Relaxed point defects in MgGa2SnN4 (I-42m)

Each is one defect in a periodic cell, named by the atoms that it adds and removes. Nearby atoms may have rearranged, and its site needn't be the most stable one. Unless it was free, the lattice is the bulk crystal's, which may come from another functional.

One N vacancy (Ga20Mg10N39Sn10, charge +3), relaxed in r2SCAN:
79
Lattice="-9.285 4.6425 0 -4.6425 -9.285 0 4.6425 0 9.3326" pbc="T T T"
Mg -9.255 0.021 0.005
N -10.4 -5.839 1.223
N -5.84 -5.761 1.222
N -8.143 -3.473 1.231
N -3.497 -3.485 1.247
N -5.8 -1.156 1.246
N -1.143 -1.159 1.241
N -3.466 1.142 1.237
N -10.489 -1.197 1.27
N -8.118 1.152 1.255
Ga -2.354 -4.614 2.34
Ga -9.265 -2.343 2.343
Ga -4.65 -2.311 2.333
Ga -6.954 -0.011 2.339
Ga -2.327 -0.021 2.317
Ga -9.287 2.297 2.316
Ga -7.007 -4.581 2.353
Ga -4.585 2.267 2.354
Ga -4.915 -6.696 2.56
Ga -11.341 -4.92 2.558
N -8.112 -5.803 3.431
N -3.496 -5.796 3.431
N -10.442 -3.501 3.434
N -5.808 -3.468 3.428
N -1.166 -3.484 3.404
N -8.136 -1.168 3.414
N -3.471 -1.163 3.415
N -5.8 1.166 3.426
N -1.151 1.156 3.403
N -8.124 3.48 3.409
Mg -2.33 -6.969 4.666
Sn -9.245 -4.659 4.722
Sn -4.659 -4.595 4.707
Sn -0.013 -4.649 4.655
Mg -6.967 -2.305 4.666
Mg -2.306 -2.316 4.651
Sn -4.631 -0.007 4.659
Sn 0.013 0.008 4.682
Mg -6.955 2.284 4.701
Mg -2.341 2.313 4.704
N -3.473 -8.117 5.906
N -5.8 -5.812 5.906
N -1.176 -5.807 5.893
N -8.108 -3.466 5.928
N -3.459 -3.468 5.912
N 1.14 -3.486 5.908
N -5.804 -1.159 5.912
N -1.157 -1.161 5.895
N -3.479 1.148 5.917
N -5.805 3.472 5.927
Ga -4.638 -6.966 7.001
Ga -0.028 -6.961 6.965
Ga -6.961 -4.664 6.979
Ga -2.311 -4.645 7.001
Ga -4.586 -2.282 6.961
Ga -0.012 -2.319 7.001
Ga -6.944 0.045 6.953
Ga -2.308 -0.007 6.998
Ga 2.3 -0.006 6.991
Ga -4.639 2.29 6.995
N -1.162 -8.099 8.084
N -3.487 -5.795 8.076
N 1.117 -5.775 8.061
N -5.78 -3.508 8.062
N -1.165 -3.479 8.083
N 1.158 -1.16 8.085
N -3.484 -1.15 8.098
N -5.804 1.148 8.102
N -1.146 1.149 8.082
N -3.451 3.471 8.088
Sn -6.809 -2.155 9.125
Mg -4.796 4.482 9.146
Sn -2.351 -6.959 9.318
Mg -4.621 -4.647 9.326
Mg -0.016 -4.615 9.331
Sn -2.311 -2.314 9.331
Sn 2.296 -2.334 9.331
Mg 0.002 -0.011 9.33
Sn -2.309 2.281 9.326

One N vacancy (Ga20Mg10N39Sn10, charge -3), loosely relaxed in r2SCAN:
79
Lattice="-9.285 4.6425 0 -4.6425 -9.285 0 4.6425 0 9.3326" pbc="T T T"
Sn -6.921 -6.956 0.031
Mg -4.62 -4.673 0.009
Sn -2.303 -2.303 0.012
Mg -4.636 0.007 -0.001
Sn -6.958 2.33 0.013
Mg -4.54 -9.14 0.125
Sn -11.716 -2.542 0.057
N -10.376 -5.863 1.24
N -3.49 -3.466 1.238
N -8.163 -3.449 1.242
N -10.502 -1.188 1.203
N -5.798 -1.16 1.235
N -1.114 -1.149 1.247
N -8.132 1.123 1.223
N -3.456 1.125 1.24
N -5.88 -5.693 1.26
Ga -4.68 -7.096 2.228
Ga -11.65 -4.595 2.228
Ga -2.356 -4.686 2.305
Ga -7.012 -4.598 2.349
Ga -9.335 -2.299 2.312
Ga -4.651 -2.327 2.336
Ga -6.964 -0.006 2.331
Ga -9.271 2.297 2.332
Ga -4.606 2.296 2.335
Ga -2.299 -0.008 2.351
N -8.14 -5.791 3.449
N -3.52 -5.823 3.401
N -10.47 -3.474 3.407
N -5.821 -3.453 3.443
N -1.178 -3.507 3.395
N -8.129 -1.163 3.418
N -3.482 -1.18 3.421
N -5.794 1.152 3.424
N -8.117 3.444 3.424
N -1.274 1.139 3.534
Mg -2.35 -6.966 4.637
Sn -4.642 -4.652 4.649
Mg -2.3 -2.328 4.643
Sn 0.006 -0.004 4.643
Mg -6.991 -6.936 4.708
Sn -9.31 -4.612 4.668
Sn -0.003 -4.637 4.665
Mg -6.97 -2.302 4.682
Sn -4.618 0.009 4.669
Mg -6.951 2.318 4.665
N -3.476 -8.127 5.912
N -5.801 -5.804 5.915
N -1.164 -5.822 5.895
N -8.116 -3.473 5.914
N -3.435 -3.486 5.872
N 1.171 -3.474 5.903
N -1.159 -1.171 5.911
N -5.785 -1.146 5.898
N -3.494 1.182 5.943
N -5.808 3.48 5.917
Ga -4.631 -6.96 7.002
Ga -2.315 -4.656 6.993
Ga -6.93 -4.607 7.018
Ga -9.256 -2.304 7.022
Ga -4.606 -2.32 6.965
Ga 0.009 -2.324 6.995
Ga -6.954 -0.005 7.015
Ga -2.308 0.007 6.995
Ga 2.332 0.013 7.01
Ga -4.638 2.354 7.031
N -5.7 -3.468 8.003
N -1.137 -8.128 8.094
N -3.464 -5.813 8.092
N -1.146 -3.493 8.086
N 1.163 -1.155 8.093
N -8.094 -1.143 8.078
N -3.466 -1.15 8.077
N -5.79 1.177 8.097
N -1.153 1.161 8.087
N -3.48 3.518 8.117
Mg -4.65 -4.634 9.319
Sn -2.324 -2.334 9.326
Mg -4.678 -0.044 9.321

One N vacancy (Ga20Mg10N39Sn10, charge +1), loosely relaxed in r2SCAN:
79
Lattice="-9.285 4.6425 0 -4.6425 -9.285 0 4.6425 0 9.3326" pbc="T T T"
Sn -11.748 -2.449 0.116
N -10.409 -5.845 1.214
N -5.832 -5.755 1.216
N -8.139 -3.473 1.232
N -3.474 -3.47 1.241
N -10.495 -1.2 1.234
N -5.797 -1.156 1.24
N -1.126 -1.137 1.234
N -8.135 1.135 1.236
N -3.468 1.151 1.234
Ga -6.992 -4.6 2.337
Ga -2.308 -4.631 2.315
Ga -9.291 -2.306 2.314
Ga -4.635 -2.312 2.326
Ga -6.961 -0.01 2.332
Ga -2.317 -0.007 2.319
Ga -9.281 2.304 2.314
Ga -4.61 2.285 2.343
Ga -4.759 -6.794 2.41
Ga -11.43 -4.792 2.433
N -8.118 -5.801 3.419
N -3.478 -5.787 3.423
N -10.439 -3.486 3.423
N -5.804 -3.468 3.417
N -1.156 -3.473 3.417
N -8.131 -1.166 3.415
N -3.468 -1.154 3.418
N -5.803 1.16 3.422
N -1.128 1.176 3.385
N -8.109 3.491 3.395
Mg -6.964 -6.96 4.67
Mg -2.316 -6.957 4.665
Sn -9.26 -4.65 4.695
Sn -4.653 -4.612 4.685
Mg -6.966 -2.312 4.664
Mg -2.319 -2.321 4.667
Sn -9.279 0.001 4.666
Sn -4.643 -0.01 4.671
Sn 0.018 0.012 4.664
Mg -6.956 2.298 4.683
N -3.47 -8.113 5.903
N -5.806 -5.803 5.905
N -1.164 -5.802 5.903
N -8.116 -3.471 5.915
N -3.491 -3.468 5.923
N 1.169 -3.491 5.919
N -5.81 -1.165 5.912
N -1.146 -1.16 5.889
N -3.47 1.16 5.9
N -5.804 3.476 5.913
Ga -4.643 -6.96 6.994
Ga 0.012 -6.941 7.003
Ga -6.952 -4.633 7.008
Ga -2.318 -4.636 6.994
Ga -4.673 -2.312 7.03
Ga 0.01 -2.323 6.994
Ga -6.962 -0.025 7.024
Ga -2.316 -0.01 6.991
Ga 2.321 0 6.994
Ga -4.641 2.303 6.996
N -1.157 -8.112 8.085
N -3.488 -5.792 8.077
N -5.834 -3.474 8.12
N -1.157 -3.476 8.08
N -8.12 -1.179 8.118
N -3.48 -1.154 8.084
N 1.167 -1.154 8.085
N -5.795 1.156 8.092
N -1.15 1.15 8.077
N -3.472 3.479 8.086
Sn -2.336 -6.955 9.314
Mg -4.643 -4.631 9.314
Mg 0.016 -4.624 9.315
Sn -2.317 -2.315 9.325
Sn 2.331 -2.316 9.325
Mg -4.674 -0.041 9.33
Mg 0.005 -0.006 9.326
Sn -2.328 2.284 9.316
Mg -4.674 4.61 9.255

One N vacancy (Ga20Mg10N39Sn10, charge -1), loosely relaxed in r2SCAN:
79
Lattice="-9.285 4.6425 0 -4.6425 -9.285 0 4.6425 0 9.3326" pbc="T T T"
Mg -13.871 -4.657 0.015
Mg -9.316 -4.63 0.003
Mg -9.327 -0.05 0.007
Sn -6.949 2.295 0.01
Sn -11.868 -2.439 0.236
N -10.323 -5.932 1.222
N -5.904 -5.674 1.204
N -3.48 -3.468 1.233
N -8.163 -3.449 1.237
N -10.506 -1.191 1.25
N -5.793 -1.16 1.239
N -1.107 -1.165 1.24
N -8.132 1.116 1.236
N -3.431 1.114 1.235
Ga -4.674 -6.773 2.238
Ga -11.557 -4.716 2.194
Ga -7.027 -4.583 2.347
Ga -2.322 -4.628 2.327
Ga -9.327 -2.314 2.333
Ga -4.632 -2.314 2.329
Ga -6.961 -0.016 2.339
Ga -2.27 -0.011 2.321
Ga -9.255 2.3 2.338
Ga -4.579 2.257 2.348
N -1.067 1.21 3.337
N -8.111 -5.809 3.44
N -3.494 -5.769 3.433
N -10.469 -3.515 3.4
N -5.811 -3.453 3.428
N -1.165 -3.477 3.426
N -8.135 -1.168 3.425
N -3.447 -1.161 3.416
N -5.784 1.132 3.432
N -8.082 3.45 3.409
Mg -6.926 -6.965 4.648
Mg -2.323 -6.969 4.641
Sn 0.054 0.005 4.623
Sn -9.295 -4.642 4.668
Sn -4.661 -4.616 4.688
Sn 0.001 -4.639 4.675
Mg -6.979 -2.313 4.679
Mg -2.319 -2.324 4.68
Sn -4.627 -0.026 4.677
Mg -6.939 2.302 4.668
N -3.463 -8.118 5.911
N -5.811 -5.8 5.921
N -1.179 -5.807 5.902
N -8.126 -3.483 5.915
N -3.512 -3.458 5.94
N 1.172 -3.477 5.909
N -5.808 -1.165 5.916
N -1.143 -1.141 5.876
N -3.453 1.161 5.889
N -5.798 3.466 5.918
Ga -4.642 -6.967 6.998
Ga -6.968 -4.625 7.029
Ga -2.328 -4.635 6.995
Ga -9.269 -2.302 7.007
Ga 0.013 -2.306 6.978
Ga -6.972 -0.021 7.019
Ga -2.312 -0.011 6.989
Ga 2.341 0.001 7.002
Ga -4.627 2.306 6.995
Ga -4.711 -2.32 7.064
N -1.132 -8.128 8.114
N -3.494 -5.79 8.079
N -1.158 -3.461 8.068
N -8.122 -1.157 8.088
N -3.488 -1.152 8.086
N 1.172 -1.155 8.084
N -1.151 1.138 8.078
N -5.788 1.152 8.087
N -3.471 3.46 8.091
N -5.892 -3.449 8.17
Sn -2.329 -6.948 9.325
Mg 0.009 -4.628 9.304
Sn -2.327 -2.318 9.329
Sn 2.343 -2.316 9.325
Mg 0.013 -0.006 9.33

One N vacancy (Ga20Mg10N39Sn10, charge +2, atomic moments summing to 0.6 μB), loosely relaxed in r2SCAN:
79
Lattice="-9.285 4.6425 0 -4.6425 -9.285 0 4.6425 0 9.3326" pbc="T T T"
N -10.403 -5.846 1.216
N -5.839 -5.752 1.216
N -8.143 -3.472 1.231
N -3.484 -3.474 1.242
N -5.799 -1.155 1.242
N -1.128 -1.143 1.234
N -8.131 1.138 1.242
N -3.465 1.147 1.235
N -10.496 -1.201 1.253
Ga -7.001 -4.586 2.346
Ga -2.33 -4.62 2.325
Ga -9.279 -2.323 2.328
Ga -4.641 -2.309 2.328
Ga -6.958 -0.012 2.335
Ga -2.319 -0.015 2.315
Ga -9.284 2.298 2.312
Ga -4.595 2.275 2.35
Ga -4.848 -6.731 2.494
Ga -11.371 -4.869 2.508
N -8.114 -5.801 3.424
N -3.488 -5.787 3.427
N -10.44 -3.494 3.43
N -5.805 -3.466 3.422
N -1.161 -3.477 3.411
N -8.134 -1.167 3.415
N -3.467 -1.157 3.416
N -5.801 1.161 3.423
N -1.137 1.165 3.393
N -8.116 3.482 3.402
Mg -2.324 -6.962 4.664
Sn -9.252 -4.657 4.71
Sn -4.656 -4.597 4.7
Sn -0.003 -4.643 4.661
Mg -6.966 -2.307 4.666
Mg -2.313 -2.317 4.66
Sn -4.637 -0.01 4.666
Sn 0.017 0.008 4.674
Mg -6.953 2.287 4.695
Mg -2.332 2.319 4.687
N -3.47 -8.115 5.904
N -5.802 -5.809 5.903
N -1.173 -5.802 5.894
N -8.112 -3.468 5.919
N -3.478 -3.463 5.922
N 1.158 -3.493 5.918
N -5.806 -1.162 5.912
N -1.149 -1.161 5.891
N -3.474 1.153 5.908
N -5.803 3.472 5.919
Ga -4.64 -6.962 6.996
Ga -0.009 -6.946 6.978
Ga -6.952 -4.647 6.992
Ga -2.315 -4.637 6.997
Ga -4.637 -2.294 7.004
Ga 0.001 -2.322 6.999
Ga -6.95 -0.001 6.998
Ga -2.311 -0.01 6.994
Ga 2.313 -0.004 6.993
Ga -4.639 2.296 6.996
N -1.16 -8.103 8.08
N -3.487 -5.793 8.075
N -5.807 -3.487 8.088
N -1.162 -3.476 8.081
N -8.146 -1.156 8.085
N -3.48 -1.15 8.09
N 1.164 -1.156 8.084
N -1.146 1.149 8.078
N -5.799 1.153 8.097
N -3.459 3.474 8.083
Mg -4.719 4.562 9.204
Sn -2.343 -6.956 9.314
Mg -4.633 -4.638 9.316
Mg 0.002 -4.616 9.319
Sn -6.997 -2.343 9.313
Sn -2.315 -2.314 9.327
Sn 2.318 -2.322 9.326
Mg -4.655 -0.022 9.33
Mg 0.005 -0.009 9.327
Sn -2.322 2.278 9.319

One N vacancy (Ga20Mg10N39Sn10, charge -2, atomic moments summing to 0.6 μB), loosely relaxed in r2SCAN:
79
Lattice="-9.285 4.6425 0 -4.6425 -9.285 0 4.6425 0 9.3326" pbc="T T T"
Sn -6.953 -6.949 0.007
Sn -2.299 -2.307 0.002
Mg -9.33 -0.052 0
Sn -6.955 2.309 0.01
Mg -13.847 -4.583 0.056
Sn -11.806 -2.492 0.139
N -10.343 -5.902 1.227
N -5.891 -5.688 1.233
N -8.159 -3.454 1.241
N -3.484 -3.465 1.235
N -10.513 -1.202 1.227
N -5.795 -1.159 1.237
N -1.106 -1.149 1.241
N -8.135 1.117 1.228
N -3.443 1.12 1.237
Ga -4.681 -6.911 2.247
Ga -11.579 -4.68 2.219
Ga -2.338 -4.655 2.316
Ga -9.328 -2.31 2.324
Ga -4.642 -2.319 2.332
Ga -6.964 -0.012 2.335
Ga -2.286 -0.011 2.337
Ga -9.264 2.299 2.332
Ga -4.59 2.274 2.343
Ga -7.018 -4.594 2.352
N -8.125 -5.803 3.446
N -3.507 -5.791 3.421
N -10.466 -3.5 3.405
N -5.817 -3.453 3.435
N -1.172 -3.489 3.409
N -8.133 -1.167 3.42
N -3.465 -1.17 3.419
N -5.79 1.142 3.426
N -1.167 1.177 3.433
N -8.099 3.45 3.413
Mg -2.336 -6.969 4.636
Sn 0.032 0.001 4.635
Mg -6.957 -6.952 4.679
Sn -9.298 -4.629 4.674
Sn -4.653 -4.63 4.672
Sn 0 -4.636 4.668
Mg -6.976 -2.308 4.68
Mg -2.31 -2.325 4.663
Sn -4.625 -0.01 4.674
Mg -6.945 2.31 4.667
N -3.467 -8.12 5.912
N -5.807 -5.801 5.919
N -1.172 -5.814 5.895
N -8.12 -3.477 5.917
N -3.477 -3.469 5.908
N 1.171 -3.474 5.905
N -5.799 -1.157 5.907
N -1.152 -1.156 5.893
N -3.473 1.17 5.915
N -5.803 3.473 5.92
Ga -4.637 -6.963 6.998
Ga -6.948 -4.616 7.025
Ga -2.32 -4.644 6.991
Ga -9.263 -2.3 7.013
Ga -4.662 -2.319 7.018
Ga 0.011 -2.314 6.986
Ga -6.964 -0.011 7.015
Ga -2.311 -0.003 6.992
Ga 2.336 0.008 7.007
Ga -4.633 2.327 7.014
N -1.136 -8.125 8.105
N -3.479 -5.799 8.081
N -5.795 -3.461 8.09
N -1.154 -3.475 8.077
N 1.168 -1.154 8.089
N -8.114 -1.143 8.081
N -3.479 -1.15 8.084
N -1.151 1.149 8.083
N -5.789 1.163 8.094
N -3.474 3.488 8.104
Mg -4.656 -4.634 9.325
Mg 0.013 -4.645 9.322
Sn -2.327 -2.325 9.328
Mg 0.01 0 9.331

One Mg vacancy (Ga20Mg9N40Sn10, charge -2), relaxed in r2SCAN:
79
Lattice="-9.285 4.6425 0 -4.6425 -9.285 0 4.6425 0 9.3326" pbc="T T T"
Mg -9.287 -4.656 0.003
Sn -11.663 -2.38 0.018
Sn -2.265 -2.263 0.009
N -10.452 -5.801 1.248
N -5.795 -5.809 1.24
N -8.126 -3.487 1.242
N -3.478 -3.481 1.216
N -10.444 -1.161 1.22
N -5.798 -1.159 1.235
N -8.13 1.166 1.235
N -3.477 1.154 1.243
N -3.457 -8.104 1.326
N -1.186 -1.181 1.315
Ga -4.63 -6.989 2.326
Ga -6.956 -4.659 2.322
Ga -11.629 -4.635 2.328
Ga -2.318 -4.641 2.313
Ga -9.298 -2.316 2.322
Ga -4.626 -2.331 2.317
Ga -0.009 -2.294 2.316
Ga -6.967 0.013 2.313
Ga -2.297 -0.01 2.322
Ga -4.64 2.319 2.313
N -8.119 -5.811 3.418
N -3.474 -5.787 3.427
N -10.431 -3.476 3.433
N -5.804 -3.479 3.412
N -1.161 -3.487 3.425
N -8.116 -1.158 3.411
N -3.494 -1.172 3.43
N -5.805 1.16 3.414
N -1.176 1.17 3.437
N -8.117 3.468 3.44
Mg -2.321 -6.964 4.663
Sn -9.278 -4.642 4.668
Sn -4.636 -4.638 4.664
Mg -6.959 -2.318 4.653
Mg -2.319 -2.325 4.661
Sn -9.286 -0.001 4.661
Sn -4.647 -0.007 4.664
Sn -0.005 -0.002 4.659
Mg -6.961 2.314 4.662
Mg -2.319 2.323 4.676
N -3.492 -8.123 5.894
N -5.789 -5.802 5.899
N -1.161 -5.799 5.9
N -8.104 -3.471 5.887
N -3.48 -3.472 5.919
N 1.168 -3.487 5.91
N -5.813 -1.166 5.913
N -1.163 -1.171 5.912
N -3.482 1.148 5.895
N -5.808 3.468 5.885
Ga -4.64 -6.966 7.008
Ga -2.324 -4.661 7.006
Ga -6.98 -4.649 7.008
Ga -9.287 -2.349 7.007
Ga -4.655 -2.325 7.013
Ga 0.013 -2.322 7.004
Ga -6.964 -0.004 7.02
Ga -2.316 0.01 7.002
Ga 2.347 0.008 6.998
Ga -4.632 2.347 7.005
N -1.182 -8.104 8.004
N -3.454 3.459 8.003
N -3.479 -5.807 8.107
N -5.803 -3.489 8.095
N -1.157 -3.488 8.089
N -8.126 -1.169 8.086
N -3.484 -1.156 8.09
N 1.164 -1.155 8.08
N -5.799 1.168 8.081
N -1.162 1.161 8.103
Sn -2.26 -7.025 9.313
Mg 0.012 -4.651 9.328
Sn -2.321 -2.324 9.33
Mg -4.65 0.006 9.327
Mg 0.007 0.008 9.326
Sn -2.376 2.38 9.312

One Mg vacancy (Ga20Mg9N40Sn10, charge -1, atomic moments summing to 0.7 μB), loosely relaxed in r2SCAN:
79
Lattice="-9.285 4.6425 0 -4.6425 -9.285 0 4.6425 0 9.3326" pbc="T T T"
Mg -9.282 -4.656 0.003
Sn -11.665 -2.38 0.014
N -10.454 -5.799 1.249
N -5.788 -5.804 1.244
N -8.126 -3.487 1.242
N -3.467 -3.473 1.22
N -10.458 -1.17 1.223
N -5.795 -1.158 1.233
N -8.135 1.16 1.239
N -3.471 1.155 1.24
N -3.471 -8.106 1.329
N -1.185 -1.197 1.331
Ga -4.637 -6.975 2.342
Ga -6.955 -4.65 2.323
Ga -11.63 -4.643 2.335
Ga -2.319 -4.642 2.318
Ga -9.299 -2.32 2.321
Ga -4.624 -2.324 2.317
Ga 0.005 -2.313 2.337
Ga -6.963 0.005 2.314
Ga -2.299 0.01 2.333
Ga -4.637 2.319 2.316
N -8.118 -5.809 3.415
N -3.475 -5.785 3.432
N -10.441 -3.478 3.427
N -5.797 -3.476 3.41
N -1.164 -3.487 3.427
N -8.12 -1.159 3.407
N -3.479 -1.166 3.424
N -5.802 1.159 3.41
N -1.172 1.174 3.444
N -8.118 3.468 3.443
Mg -6.956 -2.315 4.645
Mg -6.964 -6.957 4.678
Mg -2.321 -6.963 4.664
Sn -9.281 -4.642 4.659
Sn -4.636 -4.633 4.668
Mg -2.318 -2.324 4.668
Sn -9.283 -0.003 4.661
Sn -4.645 -0.007 4.66
Sn -0.003 -0.001 4.666
Mg -6.961 2.307 4.659
N -3.488 -8.12 5.904
N -5.794 -5.8 5.908
N -1.161 -5.8 5.9
N -8.105 -3.47 5.878
N -3.479 -3.474 5.923
N 1.168 -3.487 5.91
N -5.809 -1.167 5.91
N -1.162 -1.166 5.917
N -3.482 1.15 5.897
N -5.81 3.468 5.879
Ga -4.639 -6.963 7.011
Ga -2.319 -4.657 7.007
Ga -6.975 -4.63 6.994
Ga -9.271 -2.334 6.986
Ga -4.652 -2.323 7.013
Ga 0.009 -2.325 7.003
Ga -6.965 -0.008 7.011
Ga -2.323 0.005 7.005
Ga 2.34 -0.008 6.986
Ga -4.655 2.326 6.984
N -1.182 -8.092 7.984
N -3.453 3.44 7.981
N -3.467 -5.816 8.108
N -5.807 -3.491 8.096
N -1.155 -3.488 8.091
N -8.125 -1.17 8.085
N -3.486 -1.157 8.093
N 1.164 -1.151 8.081
N -5.801 1.163 8.081
N -1.176 1.173 8.102
Sn -2.257 -7.013 9.327
Mg 0.016 -4.645 9.328
Sn -2.32 -2.325 9.33
Sn 2.37 -2.272 9.33
Mg -4.656 -0.002 9.33
Mg 0.003 0.012 9.326
Sn -2.373 2.371 9.331

One Ga vacancy (Ga19Mg10N40Sn10, charge -3), relaxed in r2SCAN:
79
Lattice="-9.285 4.6425 0 -4.6425 -9.285 0 4.6425 0 9.3326" pbc="T T T"
Mg -4.634 -9.275 0.011
Sn -6.946 -6.936 0.049
Mg -4.652 -4.658 0.018
Sn -2.327 -2.321 0.002
Sn -11.628 -2.352 0.064
N -5.951 -5.618 1.128
N -12.627 -3.677 1.134
N -10.374 -5.854 1.241
N -3.491 -3.47 1.231
N -8.193 -3.431 1.246
N -5.821 -1.165 1.227
N -1.151 -1.177 1.226
N -10.441 -1.115 1.239
N -3.49 1.113 1.231
N -8.105 1.166 1.227
Ga -11.566 -4.645 2.31
Ga -6.998 -4.643 2.309
Ga -4.686 -2.359 2.327
Ga -9.315 -2.283 2.338
Ga -6.964 -0.001 2.331
Ga -2.322 -0.031 2.348
Ga -4.608 2.285 2.334
Ga -9.241 2.354 2.325
Ga -2.32 -4.611 2.358
N -8.146 -5.807 3.439
N -10.427 -3.473 3.439
N -5.852 -3.48 3.43
N -1.104 -3.414 3.415
N -3.533 -1.231 3.41
N -8.127 -1.144 3.437
N -5.799 1.147 3.431
N -8.075 3.478 3.427
N -3.292 -5.662 3.538
N -1.354 1.026 3.524
Mg -6.956 -6.969 4.645
Sn -4.615 -4.667 4.611
Sn -0.025 0.034 4.594
Mg -2.327 -6.954 4.654
Sn -9.285 -4.64 4.677
Sn -0.025 -4.629 4.673
Mg -6.97 -2.32 4.675
Mg -2.317 -2.321 4.663
Sn -4.621 -0.021 4.66
Mg -6.958 2.317 4.672
N -3.484 -8.133 5.889
N -5.812 -5.795 5.889
N -1.141 -5.812 5.939
N -8.125 -3.475 5.924
N -3.489 -3.459 5.918
N 1.173 -3.487 5.917
N -5.809 -1.158 5.91
N -1.142 -1.173 5.911
N -3.501 1.16 5.922
N -5.812 3.48 5.919
Ga -4.643 -6.961 6.965
Ga 0.004 -6.963 7.034
Ga -6.939 -4.631 7.001
Ga -2.343 -4.648 6.997
Ga -4.64 -2.324 6.998
Ga -0.003 -2.314 6.989
Ga -6.967 -0.017 7.014
Ga -2.306 -0.009 6.978
Ga 2.308 0.018 6.996
Ga -4.647 2.314 7
N -1.173 -8.128 8.097
N -3.506 -5.824 8.06
N -5.784 -3.464 8.078
N -1.154 -3.473 8.07
N -8.111 -1.164 8.11
N 1.16 -1.157 8.085
N -3.479 -1.144 8.086
N -5.808 1.157 8.091
N -1.158 1.158 8.071
N -3.483 3.47 8.062
Mg -4.636 -4.645 9.322
Sn -2.338 -2.347 9.323
Mg -4.637 0.005 9.328
Mg -0.007 -0.004 9.32
Sn -2.3 2.343 9.321

One Ga vacancy (Ga19Mg10N40Sn10, charge -2, atomic moments summing to 0.7 μB), loosely relaxed in r2SCAN:
79
Lattice="-9.285 4.6425 0 -4.6425 -9.285 0 4.6425 0 9.3326" pbc="T T T"
Sn -6.956 -6.938 0.046
Mg -4.657 -4.649 0.015
Sn -11.613 -2.314 0.047
Mg -0.022 0.007 0.012
N -5.953 -5.621 1.129
N -12.616 -3.675 1.144
N -10.39 -5.843 1.239
N -3.489 -3.468 1.228
N -8.192 -3.432 1.243
N -5.82 -1.166 1.226
N -1.157 -1.181 1.231
N -10.437 -1.112 1.242
N -3.495 1.117 1.233
N -8.106 1.163 1.231
Ga -11.548 -4.668 2.344
Ga -7.005 -4.636 2.308
Ga -2.302 -4.585 2.342
Ga -4.682 -2.352 2.323
Ga -9.308 -2.285 2.341
Ga -6.961 -0.003 2.332
Ga -2.336 -0.041 2.34
Ga -9.243 2.348 2.325
Ga -4.615 2.289 2.335
N -8.146 -5.803 3.432
N -10.426 -3.475 3.44
N -5.85 -3.479 3.423
N -1.106 -3.417 3.423
N -3.53 -1.226 3.415
N -8.126 -1.146 3.436
N -5.799 1.149 3.431
N -8.078 3.471 3.432
N -3.276 -5.65 3.533
N -1.331 1.022 3.504
Mg -6.953 -6.964 4.632
Sn -4.636 -4.664 4.611
Sn -0.017 0.017 4.61
Mg -2.319 -6.965 4.66
Sn -9.28 -4.643 4.682
Sn -0.015 -4.63 4.676
Mg -6.969 -2.319 4.673
Mg -2.323 -2.325 4.667
Sn -4.625 -0.017 4.664
Mg -6.952 2.313 4.678
N -3.484 -8.132 5.889
N -5.814 -5.8 5.888
N -1.145 -5.81 5.933
N -8.122 -3.474 5.925
N -3.5 -3.477 5.912
N 1.173 -3.486 5.919
N -5.809 -1.161 5.912
N -1.147 -1.174 5.908
N -3.489 1.168 5.913
N -5.807 3.481 5.923
Ga -4.645 -6.966 6.967
Ga 0 -6.964 7.029
Ga -2.342 -4.653 7
Ga -6.945 -4.636 6.999
Ga -4.645 -2.324 6.999
Ga -0.002 -2.316 6.989
Ga -6.964 -0.012 7.011
Ga -2.309 -0.009 6.977
Ga 2.309 0.015 6.997
Ga -4.641 2.32 7.003
N -1.176 -8.123 8.099
N -3.509 -5.823 8.062
N -5.797 -3.47 8.09
N -1.158 -3.474 8.066
N -8.12 -1.158 8.107
N 1.159 -1.157 8.082
N -3.48 -1.15 8.079
N -5.801 1.157 8.089
N -1.158 1.154 8.07
N -3.481 3.483 8.083
Mg -4.633 -4.647 9.324
Sn -2.336 -2.345 9.321
Sn 2.316 -2.32 9.325
Mg -4.629 0.007 9.324
Mg -0.007 -0.007 9.319
Sn -2.3 2.329 9.321
